Relaxed surfaces of FeCo4SiB2 (I4/mcm)

Miller indices refer to the conventional cell with roughly a = 5.4 Å, c = 9.9 Å. A slab's termination, or an adsorbate's site, needn't be the most stable one. Unless it was free, the lattice is the bulk crystal's, which may come from another functional.

A (001) slab (16 B, 32 Co, 8 Fe and 8 Si atoms), relaxed in r2SCAN:
64
Lattice="5.5367 0 0 0 5.5367 0 0 0 34.0743" pbc="T T F"
Si 2.768 2.768 7.006
Co 1.799 1.035 8.26
Co 4.501 1.799 8.26
Co 1.035 3.738 8.26
Co 3.738 4.501 8.26
Fe 0 0 9.486
B 3.414 0.637 9.518
B 0.637 2.123 9.518
B 4.899 3.414 9.518
B 2.123 4.899 9.518
Fe 2.768 2.768 9.586
Co 1.808 0.95 10.898
Co 4.587 1.808 10.898
Co 0.95 3.729 10.898
Co 3.729 4.587 10.898
Si 0 0 12.034
Si 2.768 2.768 12.048
Co 3.747 0.971 13.234
Co 0.971 1.79 13.234
Co 4.566 3.747 13.234
Co 1.79 4.566 13.234
Fe 0 0 14.54
B 2.128 0.642 14.545
B 4.895 2.128 14.545
Fe 2.768 2.768 14.536
B 0.642 3.409 14.545
B 3.409 4.895 14.545
Co 3.75 0.982 15.86
Co 0.982 1.786 15.86
Co 4.555 3.75 15.86
Co 1.786 4.555 15.86
Si 0 0 17.039
Si 2.768 2.768 17.036
Co 1.786 0.982 18.214
Co 4.555 1.786 18.214
Co 0.982 3.75 18.214
Co 3.75 4.555 18.214
Fe 0 0 19.538
B 3.41 0.641 19.529
B 0.641 2.127 19.529
Fe 2.768 2.768 19.534
B 4.896 3.41 19.529
B 2.127 4.896 19.529
Co 1.797 0.979 20.84
Co 4.558 1.797 20.84
Co 0.979 3.739 20.84
Co 3.739 4.558 20.84
Si 0 0 22.026
Si 2.768 2.768 22.04
Co 3.718 0.96 23.176
Co 0.96 1.819 23.176
Co 4.577 3.718 23.176
Co 1.819 4.577 23.176
Fe 0 0 24.488
B 2.131 0.645 24.557
B 4.891 2.131 24.557
Fe 2.768 2.768 24.588
B 0.645 3.406 24.557
B 3.406 4.891 24.557
Co 3.804 0.97 25.814
Co 0.97 1.733 25.814
Co 4.567 3.804 25.814
Co 1.733 4.567 25.814
Si 0 0 27.069

A (001) slab (16 B, 32 Co, 8 Fe and 8 Si atoms, net moment 3.9 μB), relaxed in r2SCAN with the first 32 atoms held:
64
Lattice="5.5367 0 0 0 5.5367 0 0 0 32.8997" pbc="T T F"
Si 0 0 12.054
Si 2.768 2.768 12.054
Co 3.744 0.976 13.228
Co 0.976 1.792 13.228
Co 4.561 3.744 13.228
Co 1.792 4.561 13.228
Fe 0 0 14.545
B 2.126 0.643 14.545
B 4.894 2.126 14.545
Fe 2.768 2.768 14.545
B 0.643 3.411 14.545
B 3.411 4.894 14.545
Co 3.744 0.976 15.863
Co 0.976 1.792 15.863
Co 4.561 3.744 15.863
Co 1.792 4.561 15.863
Si 0 0 17.037
Si 2.768 2.768 17.037
Co 1.792 0.976 18.212
Co 4.561 1.792 18.212
Co 0.976 3.744 18.212
Co 3.744 4.561 18.212
Fe 0 0 19.529
B 3.411 0.643 19.529
B 0.643 2.126 19.529
Fe 2.768 2.768 19.529
B 4.894 3.411 19.529
B 2.126 4.894 19.529
Co 1.792 0.976 20.846
Co 4.561 1.792 20.846
Co 0.976 3.744 20.846
Co 3.744 4.561 20.846
Si 0 0 7.075
Si 2.768 2.768 7.075
Co 1.722 1.046 8.248
Co 4.491 1.722 8.248
Co 1.046 3.814 8.248
Co 3.814 4.491 8.248
B 3.4 0.632 9.507
B 0.632 2.137 9.507
B 4.905 3.4 9.507
B 2.137 4.905 9.507
Fe 0 0 9.595
Fe 2.768 2.768 9.595
Co 1.821 0.947 10.902
Co 4.59 1.821 10.902
Co 0.947 3.715 10.902
Co 3.715 4.59 10.902
Si 0 0 22.038
Si 2.768 2.768 22.038
Co 3.748 0.98 23.193
Co 0.98 1.788 23.193
Co 4.557 3.748 23.193
Co 1.788 4.557 23.193
Fe 0 0 24.584
B 2.127 0.641 24.555
B 4.896 2.127 24.555
Fe 2.768 2.768 24.584
B 0.641 3.41 24.555
B 3.41 4.896 24.555
Co 3.735 0.967 25.826
Co 0.967 1.801 25.826
Co 4.57 3.735 25.826
Co 1.801 4.57 25.826

A (102) slab (24 B, 48 Co, 12 Fe and 12 Si atoms), relaxed in r2SCAN:
96
Lattice="5.5367 0 0 0 14.8985 0 0 0 24.26" pbc="T T F"
B 3.476 3.734 7.107
B 2.061 11.184 7.107
Co 3.768 1.706 7.31
Co 1.769 9.155 7.31
Fe 0.064 3.357 7.362
Co 4.388 5.45 7.378
Si 2.676 7.009 7.415
Fe 5.473 10.806 7.362
Co 1.148 12.899 7.378
Si 2.861 14.458 7.415
B 2.15 2.83 7.719
B 3.387 10.279 7.718
Co 1.085 1.108 7.751
Co 4.452 8.557 7.751
Co 1.971 4.857 7.99
Co 3.565 12.306 7.99
B 4.963 1.73 8.87
B 0.574 9.179 8.871
Co 0.968 7.104 9.025
Co 4.569 14.553 9.024
Co 3.818 3.442 9.193
Co 1.719 10.891 9.193
Si 0.024 4.995 9.297
Si 5.513 12.444 9.297
Fe 2.786 1.265 9.365
Fe 2.751 8.714 9.365
Co 1.013 2.897 9.639
Co 3.717 6.508 9.592
Co 4.524 10.347 9.639
Co 1.82 13.957 9.592
B 0.669 0.785 9.748
B 4.868 8.235 9.748
B 2.108 7.14 10.773
B 3.429 14.589 10.773
Co 1.778 5.057 10.897
Co 3.759 12.506 10.896
Co 4.589 1.445 10.976
Co 0.947 8.895 10.976
Si 2.767 2.94 11.209
Fe 5.527 6.667 11.189
Si 2.77 10.39 11.209
Fe 0.01 14.117 11.189
Co 4.562 4.463 11.425
Co 0.975 11.913 11.425
Co 1.802 0.823 11.535
Co 3.735 8.272 11.534
B 3.399 6.189 11.629
B 2.138 13.638 11.629
B 0.631 5.089 12.631
B 4.906 12.539 12.631
Co 0.967 3.006 12.726
Co 4.57 10.456 12.726
Co 1.794 6.815 12.835
Co 3.743 14.264 12.835
Si 0.001 0.889 13.051
Fe 2.758 4.611 13.071
Si 5.535 8.338 13.051
Fe 2.779 12.06 13.071
Co 3.716 2.384 13.284
Co 1.821 9.833 13.284
Co 4.546 6.222 13.364
Co 0.991 13.671 13.364
B 4.876 4.139 13.487
B 0.66 11.588 13.487
B 2.1 3.044 14.512
B 3.437 10.493 14.512
Co 1.756 0.932 14.621
Co 3.781 8.381 14.621
Co 0.948 4.771 14.668
Co 4.589 12.22 14.668
Fe 5.519 2.564 14.895
Fe 0.018 10.014 14.895
Si 2.792 6.284 14.963
Si 2.745 13.733 14.963
Co 4.487 0.388 15.067
Co 1.05 7.837 15.067
Co 3.736 4.174 15.235
Co 1.801 11.624 15.236
B 3.343 2.099 15.389
B 2.194 9.549 15.39
Co 4.74 6.421 16.27
Co 0.797 13.871 16.27
B 0.619 0.999 16.542
Co 1.684 2.721 16.509
B 4.918 8.449 16.541
Co 3.853 10.171 16.509
Si 5.445 4.269 16.845
Si 0.092 11.719 16.845
Fe 2.704 0.472 16.898
Co 4.537 2.123 16.95
Co 1.62 5.829 16.882
Fe 2.832 7.921 16.898
Co 1 9.573 16.95
Co 3.917 13.278 16.882
B 4.829 0.095 17.153
B 0.707 7.544 17.153

A (110) slab (24 B, 48 Co, 12 Fe and 12 Si atoms), relaxed in r2SCAN with the first 38 atoms held:
96
Lattice="7.8301 0 0 0 9.9672 0 0 0 25.4136" pbc="T T F"
B 1.958 0 10.513
B 5.873 4.984 10.513
Co 5.873 1.317 10.985
Co 1.958 3.666 10.985
Co 1.958 6.301 10.985
Co 5.873 8.65 10.985
Fe 0 0 11.562
Fe 3.915 0 11.562
Si 0 2.492 11.562
Si 3.915 2.492 11.562
Fe 0 4.984 11.562
Fe 3.915 4.984 11.562
Si 0 7.475 11.562
Si 3.915 7.475 11.562
Co 1.958 1.317 12.139
Co 5.873 3.666 12.139
Co 5.873 6.301 12.139
Co 1.958 8.65 12.139
B 5.873 0 12.611
B 1.958 4.984 12.611
B 1.049 0 13.52
B 2.866 0 13.52
Co 4.492 1.317 13.52
Co 7.253 1.317 13.52
Co 0.577 3.666 13.52
Co 3.338 3.666 13.52
B 4.964 4.984 13.52
B 6.781 4.984 13.52
Co 0.577 6.301 13.52
Co 3.338 6.301 13.52
Co 4.492 8.65 13.52
Co 7.253 8.65 13.52
B 5.873 0 14.429
B 1.958 4.984 14.429
Co 1.958 1.317 14.9
Co 5.873 3.666 14.9
Co 5.873 6.301 14.9
Co 1.958 8.65 14.9
Co 1.958 1.306 7.311
Co 5.873 3.677 7.311
Co 5.873 6.29 7.311
Co 1.958 8.661 7.311
Fe 4.041 0 7.543
Fe 7.705 0 7.543
Si 0 2.492 7.51
Si 3.915 2.492 7.51
Fe 0.126 4.984 7.543
Fe 3.789 4.984 7.543
Si 0 7.475 7.51
Si 3.915 7.475 7.51
Co 5.873 1.408 8.39
Co 1.958 3.576 8.39
Co 1.958 6.391 8.39
Co 5.873 8.559 8.39
B 1.958 0 8.739
B 5.873 4.984 8.739
B 4.967 0 9.595
B 6.778 0 9.595
Co 0.55 1.315 9.582
Co 3.365 1.315 9.582
Co 4.465 3.669 9.582
Co 7.28 3.669 9.582
B 1.052 4.984 9.595
B 2.863 4.984 9.595
Co 4.465 6.298 9.582
Co 7.28 6.298 9.582
Co 0.55 8.652 9.582
Co 3.365 8.652 9.582
Fe 3.974 0 15.494
Fe 7.771 0 15.494
Si 0 2.492 15.484
Si 3.915 2.492 15.484
Fe 0.059 4.984 15.494
Fe 3.856 4.984 15.494
Si 0 7.475 15.484
Si 3.915 7.475 15.484
Co 5.873 1.368 16.167
Co 1.958 3.616 16.167
Co 1.958 6.351 16.167
Co 5.873 8.599 16.167
B 1.958 0 16.425
B 5.873 4.984 16.425
Co 0.593 1.261 17.378
Co 3.322 1.261 17.378
Co 4.508 3.723 17.378
Co 7.237 3.723 17.378
Co 4.508 6.244 17.378
Co 7.237 6.244 17.378
Co 0.593 8.706 17.378
Co 3.322 8.706 17.378
B 5.001 0 17.458
B 6.744 0 17.458
B 1.086 4.984 17.458
B 2.829 4.984 17.458
B 1.958 0 18.162
B 5.873 4.984 18.162

A (101) slab (24 B, 48 Co, 12 Fe and 12 Si atoms, net moment 2 μB), relaxed in r2SCAN:
96
Lattice="5.5367 0 0 0 11.4017 0 0 0 28.6603" pbc="T T F"
Si 2.848 0.792 7.162
Co 3.866 5.005 7.547
Co 1.23 10.634 7.483
B 4.885 3.342 7.799
B 2.133 8.939 7.762
Fe 2.74 2.996 8.039
Fe 5.524 8.664 8.103
Co 3.63 10.301 8.233
Co 0.814 4.682 8.308
Co 4.526 1.415 8.574
Co 1.773 7.096 8.585
B 0.642 2.685 8.731
B 3.441 8.287 8.66
Co 1.769 1.036 9.22
Co 4.597 6.679 9.204
Si 0.008 10.886 9.411
Si 2.749 5.149 9.472
Co 1.753 9.369 9.831
Co 4.497 3.665 9.869
B 3.382 1.992 10.134
B 0.627 7.675 10.11
Co 1.779 3.291 10.447
Co 4.558 9.002 10.415
Fe 0.004 1.673 10.704
Fe 2.798 7.359 10.673
Co 3.762 0.043 10.927
Co 0.98 5.741 10.914
B 4.901 7.051 11.235
B 2.128 1.364 11.25
Co 3.727 5.348 11.649
Co 0.97 11.066 11.614
Si 0.017 3.851 11.917
Si 2.785 9.548 11.898
Co 3.755 2.344 12.206
Co 0.996 8.045 12.183
B 4.89 0.632 12.564
B 2.127 6.334 12.557
Co 0.971 1.951 12.91
Co 3.746 7.65 12.892
Fe 2.761 0.324 13.111
Fe 0.001 6.027 13.105
Co 4.55 10.107 13.349
Co 1.789 4.401 13.355
B 0.637 0.008 13.674
B 3.408 5.712 13.679
Co 1.789 9.705 14.044
Co 4.558 4.004 14.052
Si 2.765 2.499 14.341
Si 5.534 8.206 14.319
Co 4.558 1 14.616
Co 1.789 6.701 14.608
B 0.639 4.992 14.982
B 3.405 10.697 14.986
Co 1.781 0.598 15.311
Co 4.558 6.303 15.305
Fe 5.529 10.381 15.549
Fe 2.769 4.677 15.555
Co 0.978 3.054 15.768
Co 3.739 8.754 15.751
B 4.896 4.37 16.103
B 2.122 10.073 16.096
Co 3.765 2.659 16.477
Co 0.986 8.361 16.455
Si 2.785 6.853 16.743
Si 0.017 1.156 16.762
Co 0.958 5.357 17.012
Co 3.738 11.04 17.046
B 2.132 3.654 17.425
B 4.896 9.34 17.41
Co 3.748 4.963 17.747
Co 0.994 10.661 17.734
Fe 0.03 3.345 17.987
Fe 2.772 9.031 17.956
Co 1.789 1.702 18.246
Co 4.547 7.414 18.213
B 0.613 8.712 18.526
B 3.395 3.029 18.55
Co 4.521 1.336 18.83
Co 1.729 7.04 18.791
Si 5.518 5.555 19.188
Si 2.776 11.221 19.249
Co 4.537 9.668 19.441
Co 1.829 4.026 19.456
B 3.41 8.02 19.929
B 0.673 2.417 20
Co 4.542 3.608 20.075
Co 1.757 9.289 20.086
Co 0.861 0.404 20.427
Co 3.582 6.023 20.352
Fe 2.756 2.041 20.557
Fe 5.509 7.709 20.621
B 4.901 1.765 20.899
B 2.116 7.363 20.861
Co 1.097 5.7 21.114
Co 3.999 0.071 21.178
Si 0.08 9.913 21.498

A (111) slab (24 B, 48 Co, 12 Fe and 12 Si atoms, net moment 1.1 μB), relaxed in r2SCAN with the first 38 atoms held:
96
Lattice="7.8301 0 0 3.9151 10.7085 0 0 0 25.1147" pbc="T T F"
Co 1.958 2.192 10.714
Si 3.915 0.888 10.822
Si 7.83 0.888 10.822
B 5.873 3.591 10.757
B 9.788 8.894 10.887
Co 5.873 10.292 10.93
Co 3.338 7.335 11.251
Co 8.407 7.335 11.251
Fe 3.915 3.207 11.733
Fe 7.83 3.207 11.733
Co 1.958 4.644 11.677
B 4.964 8.561 11.733
B 6.781 8.561 11.733
Co 5.873 1.77 11.788
Co 8.407 9.787 12.214
Co 11.168 9.787 12.214
Co 5.873 6.831 12.536
Si 3.915 5.526 12.644
Si 7.83 5.526 12.644
B 9.788 8.229 12.579
B 1.958 2.824 12.709
Co 5.873 4.222 12.752
Co 0.577 1.266 13.073
Co 3.338 1.266 13.073
Co 5.873 9.283 13.499
B 4.964 2.492 13.555
B 6.781 2.492 13.555
Co 9.788 6.409 13.611
Fe 3.915 7.846 13.555
Fe 7.83 7.846 13.555
Co 3.338 3.718 14.036
Co 8.407 3.718 14.036
Co 5.873 0.761 14.358
B 1.958 2.159 14.401
B 5.873 7.462 14.531
Si 3.915 10.165 14.466
Si 7.83 10.165 14.466
Co 9.788 8.861 14.574
Si 3.959 2.331 7.161
Si 7.786 2.331 7.161
Co 5.873 3.561 7.288
B 5.873 10.435 7.455
Co 5.873 1.041 7.554
Co 4.6 8.805 7.76
Co 7.145 8.805 7.76
Fe 3.784 4.626 7.976
Fe 7.961 4.626 7.976
Co 5.873 6.05 8.149
B 8.917 9.957 8.065
B 10.659 9.957 8.065
Co 1.958 2.953 8.226
Co 0.473 0.497 8.432
Co 3.442 0.497 8.432
Si 3.843 6.904 8.834
Si 7.902 6.904 8.834
Co 9.788 8.278 8.931
B 5.873 9.712 9.04
B 5.873 4.279 9.093
Co 9.788 5.653 9.311
Co 4.477 2.698 9.457
Co 7.268 2.698 9.457
Co 5.873 0.035 9.886
B 2.864 3.902 9.881
B 8.881 3.902 9.881
Fe 3.898 9.28 9.919
Fe 7.847 9.28 9.919
Co 5.873 7.84 9.957
Co 4.459 5.142 10.362
Co 7.286 5.142 10.362
Co 4.495 5.893 14.916
Co 7.25 5.893 14.916
Co 5.873 3.256 15.294
Co 1.958 0.295 15.431
Fe 3.896 1.771 15.378
Fe 7.849 1.771 15.378
B 2.874 7.142 15.401
B 8.871 7.142 15.401
Co 4.455 8.327 15.806
Co 7.29 8.327 15.806
Co 9.788 5.428 16.033
B 5.873 1.423 16.262
Co 1.958 2.793 16.334
B 5.873 6.882 16.303
Si 3.849 4.126 16.453
Si 7.896 4.126 16.453
Co 8.448 10.508 16.698
Co 11.128 10.508 16.698
Co 9.788 8.147 16.906
Co 5.873 5.032 17.117
B 1.104 1.056 17.187
B 2.811 1.056 17.187
Fe 3.879 6.441 17.235
Fe 7.866 6.441 17.235
Co 4.512 2.16 17.542
Co 7.233 2.16 17.542
B 5.873 0.723 17.876
